Relaxed structures: Fm-3m SrO(100) on I4/mmm Ba4As2O(001)

2 cells of SrO(100) on 1 of Ba4As2O(001), with [010] along [010]; the film is strained by −0.2% and −0.2% in the plane and +0.4% along its normal. The learned potential PET-MAD placed the film on the substrate, for up to three pairs of terminations. DFT then relaxed up to 6 Å on each side of the interface, with the rest of the substrate held and the rest of the film rigid, and the same atoms of each slab alone.

The interface (6 As, 12 Ba, 17 O and 14 Sr atoms), relaxed in r2SCAN+rVV10:
49
Lattice="5.1361 0 0 0 5.1361 0 0 0 56" pbc="T T F"
Ba 0.001 0.014 7.153
As 2.565 2.566 7.886
O 0.003 0.004 9.717
Ba 2.565 0.003 10.129
Ba 5.133 2.574 10.133
As 2.568 2.568 12.623
Ba 0 0 13.301
Ba 2.568 2.568 15.883
As 0 0 16.562
Ba 2.568 0 18.903
Ba 0 2.568 18.903
O 2.568 2.568 18.903
As 0 0 21.244
Ba 2.568 2.568 21.923
Ba 0 0 24.504
As 2.568 2.568 25.183
Ba 5.121 2.598 27.549
Ba 2.584 5.106 27.57
O 0.027 0.047 27.655
As 2.558 2.527 29.942
Ba 0.1 0.216 30.483
O 0.219 0.453 33.173
Sr 2.792 0.529 33.359
Sr 0.257 3.033 33.378
O 2.831 3.109 33.634
Sr 0.238 0.49 35.944
O 2.804 0.515 35.938
O 0.25 3.055 35.934
Sr 2.815 3.077 35.988
O 0.243 0.501 38.535
Sr 2.811 0.501 38.535
Sr 0.243 3.069 38.535
O 2.811 3.069 38.535
Sr 0.243 0.501 41.119
O 2.811 0.501 41.119
O 0.243 3.069 41.119
Sr 2.811 3.069 41.119
O 0.243 0.501 43.703
Sr 2.811 0.501 43.703
Sr 0.243 3.069 43.703
O 2.811 3.069 43.703
Sr 0.244 0.502 46.286
O 2.809 0.5 46.285
O 0.241 3.068 46.285
Sr 2.812 3.07 46.286
O 0.242 0.494 48.769
Sr 2.81 0.499 48.84
Sr 0.242 3.067 48.84
O 2.81 3.062 48.769

The strained slab of Fm-3m SrO(100) alone (14 O and 14 Sr atoms), relaxed in r2SCAN+rVV10:
28
Lattice="5.1361 0 0 0 5.1361 0 0 0 28.8" pbc="T T F"
Sr 2.818 0.518 6.695
Sr 0.25 3.086 6.695
O 0.25 0.516 6.754
O 2.818 3.084 6.754
Sr 0.25 0.518 9.243
O 2.818 0.518 9.218
O 0.25 3.086 9.218
Sr 2.818 3.087 9.243
O 0.251 0.519 11.816
Sr 2.819 0.519 11.816
Sr 0.251 3.087 11.816
O 2.819 3.087 11.816
Sr 0.251 0.519 14.4
O 2.819 0.519 14.4
O 0.251 3.087 14.4
Sr 2.819 3.087 14.4
O 0.251 0.519 16.984
Sr 2.819 0.519 16.984
Sr 0.251 3.087 16.984
O 2.819 3.087 16.984
Sr 0.251 0.52 19.568
O 2.817 0.518 19.566
O 0.249 3.086 19.566
Sr 2.82 3.088 19.568
O 0.249 0.512 22.051
Sr 2.818 0.517 22.121
Sr 0.25 3.085 22.121
O 2.817 3.08 22.051
